Relaxed surfaces of Rh2InTe (P21/c)

Miller indices refer to the conventional cell with roughly a = 8.1 Å, b = 6.5 Å, c = 5.9 Å, beta = 90.1°. A slab's termination, or an adsorbate's site, needn't be the most stable one. Unless it was free, the lattice is the bulk crystal's, which may come from another functional.

A (100) slab (8 In, 16 Rh and 8 Te atoms), relaxed in r2SCAN:
32
Lattice="5.8331 0 0 0 6.5307 0 0 0 28.5192" pbc="T T F"
Te 1.188 3.651 7.155
Te 4.104 6.145 7.155
Rh 0.107 1.356 7.585
Rh 3.023 1.909 7.585
Rh 2.872 4.668 8.963
Rh 5.788 5.128 8.963
In 1.749 0.573 9.474
In 4.665 2.692 9.474
In 1.253 3.955 11.098
In 4.169 5.841 11.098
Rh 0.046 1.366 11.498
Rh 2.962 1.9 11.498
Te 1.726 0.501 13.235
Te 4.643 2.764 13.235
Rh 2.862 4.653 13.345
Rh 5.778 5.143 13.345
Rh 0.055 1.388 15.174
Rh 2.971 1.877 15.174
Te 1.19 3.767 15.284
Te 4.107 6.029 15.284
Rh 2.871 4.631 17.021
Rh 5.788 5.165 17.021
In 1.664 0.689 17.421
In 4.58 2.576 17.421
In 1.168 3.838 19.045
In 4.084 5.958 19.045
Rh 0.045 1.403 19.556
Rh 2.961 1.863 19.556
Rh 2.81 4.622 20.934
Rh 5.726 5.174 20.934
Te 1.729 0.385 21.364
Te 4.645 2.88 21.364

A (010) slab (8 In, 16 Rh and 8 Te atoms), relaxed in r2SCAN with the first 12 atoms held:
32
Lattice="5.8331 0 0 0.022 7.9329 0 0 0 26.406" pbc="T T F"
Rh 0.046 2.852 11.27
Rh 0.07 7.09 11.299
Rh 2.986 7.09 11.842
Rh 2.963 2.852 11.87
In 4.645 4.903 12.531
Te 4.673 1.085 12.705
Te 1.182 6.848 13.701
In 1.21 3.03 13.875
Rh 2.892 5.081 14.536
Rh 2.869 0.843 14.564
Rh 5.785 0.843 15.107
Rh 5.809 5.081 15.136
Te 1.024 6.951 7.049
In 1.294 2.995 7.74
Rh 2.772 0.719 8.203
Rh 2.753 5.254 8.165
Rh 5.793 0.834 8.639
Rh 5.823 5.14 8.6
In 4.159 3.023 9.096
Te 4.168 6.888 9.424
Te 1.733 1.061 10.499
In 1.708 4.92 10.66
In 4.147 3.012 15.746
Te 4.122 6.872 15.907
Te 1.687 1.045 16.982
In 1.696 4.909 17.31
Rh 0.032 2.793 17.806
Rh 0.062 7.099 17.767
Rh 3.103 2.679 18.241
Rh 3.083 7.214 18.203
In 4.562 4.938 18.665
Te 4.831 0.982 19.357

A (210) slab (16 In, 32 Rh and 16 Te atoms), relaxed in r2SCAN:
64
Lattice="5.8331 0 0 0.022 15.2817 0 0 0 26.9979" pbc="T T F"
Te 4.135 8.754 7.168
Te 4.707 12.427 7.166
In 4.212 0.941 7.48
In 4.519 4.994 7.717
Rh 2.759 6.872 8.238
Rh 0.042 10.299 8.326
Rh 0.052 2.785 8.425
Rh 3.06 10.816 8.447
Rh 2.94 13.943 8.449
Rh 5.805 7.219 8.464
Rh 2.969 3.042 8.674
Rh 5.758 14.331 8.676
Te 1.636 0.88 9.264
In 1.291 5.025 9.474
Te 1.233 12.238 9.538
In 1.736 8.787 9.783
In 4.15 6.7 10.539
Te 4.62 2.9 10.6
In 4.567 10.323 10.676
Te 4.123 14.224 10.734
Rh 0.033 0.715 11.465
Rh 2.865 12.184 11.609
Rh 2.937 1.122 11.658
Rh 2.859 4.431 11.751
Rh 5.81 12.584 11.812
Rh 0.05 8.266 11.874
Rh 5.771 4.831 11.967
Rh 2.972 8.676 12.173
Te 1.18 2.645 12.869
Te 1.699 6.547 12.878
In 1.671 14.286 13.028
In 1.25 10.531 13.055
In 4.583 0.633 13.943
In 4.184 12.16 13.97
Te 4.134 4.616 14.12
Te 4.653 8.518 14.129
Rh 2.861 2.488 14.825
Rh 0.062 6.333 15.031
Rh 5.783 2.898 15.124
Rh 2.974 6.732 15.247
Rh 0.045 13.861 15.186
Rh 2.896 10.041 15.34
Rh 2.991 14.261 15.389
Rh 5.801 10.449 15.533
In 1.266 0.841 16.321
Te 1.732 12.221 16.264
Te 1.213 8.264 16.398
In 1.683 4.463 16.459
In 4.097 2.376 17.215
In 4.542 6.139 17.524
Te 4.622 14.208 17.46
Te 4.197 10.284 17.734
Rh 2.864 8.122 18.324
Rh 0.098 12.114 18.322
Rh 0.028 3.945 18.534
Rh 2.915 12.502 18.549
Rh 2.773 0.348 18.551
Rh 5.781 8.378 18.573
Rh 5.791 0.865 18.672
Rh 3.074 4.291 18.76
In 1.314 6.17 19.281
In 1.621 10.222 19.518
Te 1.698 2.409 19.829
Te 1.148 14.018 19.831

A (110) slab (12 In, 24 Rh and 12 Te atoms), relaxed in r2SCAN:
48
Lattice="5.8331 0 0 0.022 10.2752 0 0 0 28.8556" pbc="T T F"
Te 4.035 5.177 7.081
Rh 2.584 3.114 7.493
Rh 5.791 3.449 7.941
Te 4.663 8.75 8.184
In 1.191 1.028 8.257
Rh 5.827 6.338 8.603
Rh 3.043 6.815 8.935
In 4.057 2.007 9.4
In 1.778 4.504 9.55
Rh 2.864 9.757 9.864
Rh 5.746 10.077 10.279
Te 1.166 7.76 10.38
In 4.585 5.464 10.814
Rh 0.013 3.072 11.1
Te 1.723 1.157 11.607
Rh 2.94 3.423 11.684
Rh 2.845 6.91 12.248
Te 4.08 9.145 12.195
Rh 5.803 7.27 12.645
In 1.205 4.892 13.062
Te 4.692 2.594 13.353
Rh 0.041 0.215 13.492
Rh 2.957 0.568 13.898
In 1.709 8.356 14.382
In 4.146 6.07 14.473
Rh 2.876 3.582 14.957
Rh 5.792 3.936 15.364
Te 1.141 1.557 15.502
In 4.65 9.534 15.794
Rh 0.052 7.156 16.21
Rh 3.01 7.516 16.607
Te 1.775 5.281 16.66
Rh 2.893 0.727 17.171
Te 4.11 2.994 17.249
Rh 5.82 1.079 17.755
In 1.27 8.962 18.041
Te 4.689 6.665 18.476
Rh 0.109 4.349 18.577
Rh 2.991 4.669 18.992
In 4.077 9.922 19.305
In 1.776 2.144 19.455
Rh 2.812 7.611 19.92
Rh 0.028 8.088 20.253
In 4.642 3.122 20.598
Te 1.192 5.676 20.672
Rh 0.042 0.702 20.914
Rh 3.25 1.037 21.363
Te 1.821 9.249 21.774

A (11-1) slab (12 In, 24 Rh and 12 Te atoms), relaxed in r2SCAN with the first 16 atoms held:
48
Lattice="8.7564 0 0 -3.871 9.0396 0 0 0 25.4275" pbc="T T F"
In 1.635 7.641 10.988
In 4.236 5.57 11.102
Rh 5.854 3.278 11.468
Rh 4.353 8.214 11.663
In -1.741 8.071 11.774
Rh 1.54 1.763 12.213
Te 7.708 1.603 12.423
Rh 0.022 6.232 12.686
Te 1.784 4.337 12.902
Te 4.072 1.921 13.005
Rh 5.834 0.025 13.221
Te -1.852 4.654 13.484
Rh 4.316 4.494 13.694
In 3.725 7.226 14.133
Rh -2.369 7.083 14.244
Rh 0.002 2.98 14.44
In 0.034 3.531 7.448
In 5.857 5.322 7.65
Te -0.941 8.506 7.653
Rh 0.951 1.069 7.971
In 2.301 6.003 8.047
Rh -0.359 6.057 7.969
Rh 1.463 8.533 8.508
Rh 3.932 4.137 8.933
Te 5.619 2.135 9.008
Te 4.011 8.801 9.151
Rh -2.643 7.342 9.369
Te 2.106 2.464 9.685
Rh -0.654 2.352 9.907
In -1.165 5.171 10.349
Rh 1.488 4.911 10.438
Rh 3.885 0.894 10.706
In 1.643 0.696 14.619
In 0.247 7.563 14.866
Rh 1.941 5.137 15.342
Rh 4.374 1.166 15.446
In 7.042 1.426 15.758
Rh 6.367 4.058 15.92
Rh 2.377 8.075 16.276
Te 3.824 3.522 16.354
Rh -3.682 8.61 16.429
Rh 4.176 6.011 16.594
Rh 1.824 2.052 16.812
Te -2.133 6.578 16.879
Te 0.086 3.976 16.982
Rh 0.394 6.565 17.454
In 3.386 0.067 17.695
Te 2.735 6.94 18.488

A (011) slab (12 In, 24 Rh and 12 Te atoms), relaxed in r2SCAN:
48
Lattice="7.9329 0 0 -0.0162 8.7564 0 0 0 26.494" pbc="T T F"
Te 0.959 7.724 7.2
In 4.847 8.047 7.464
Te 1.012 2.821 7.626
Rh 2.666 0.801 8.036
Rh 7.194 0.849 8.058
In 4.9 2.499 8.172
Rh 0.915 5.35 8.278
Rh 5.007 5.268 8.311
Rh 2.727 3.284 9.645
Rh 7.141 3.257 9.715
Te 6.901 5.831 9.804
In 3.001 5.963 9.821
Rh 0.875 7.777 9.866
Rh 5.116 7.678 10.022
In 3.038 0.623 10.626
Te 6.903 0.747 10.551
In 4.863 3.255 11.425
Te 1.073 3.066 11.6
Rh 7.066 4.841 12.269
Te 1.057 6.704 12.276
Rh 5.095 0.515 12.381
Rh 0.854 0.558 12.411
Rh 2.82 4.801 12.398
In 4.868 6.56 12.509
In 3.032 1.211 13.985
Rh 5.08 2.97 14.096
Rh 7.047 7.213 14.083
Rh 2.806 7.257 14.113
Te 6.843 1.067 14.218
Rh 0.834 2.93 14.225
Te 6.828 4.706 14.894
In 3.037 4.516 15.069
Te 0.997 7.024 15.943
In 4.862 7.149 15.868
Rh 2.785 0.093 16.472
Rh 7.01 8.751 16.628
In 4.899 1.808 16.673
Te 1 1.94 16.69
Rh 0.759 4.514 16.779
Rh 5.173 4.488 16.849
Rh 6.986 2.422 18.216
Rh 2.894 2.503 18.183
In 3 5.273 18.322
Rh 0.706 6.922 18.436
Rh 5.234 6.971 18.458
Te 6.889 4.951 18.868
In 3.037 8.48 19.03
Te 6.941 0.048 19.294
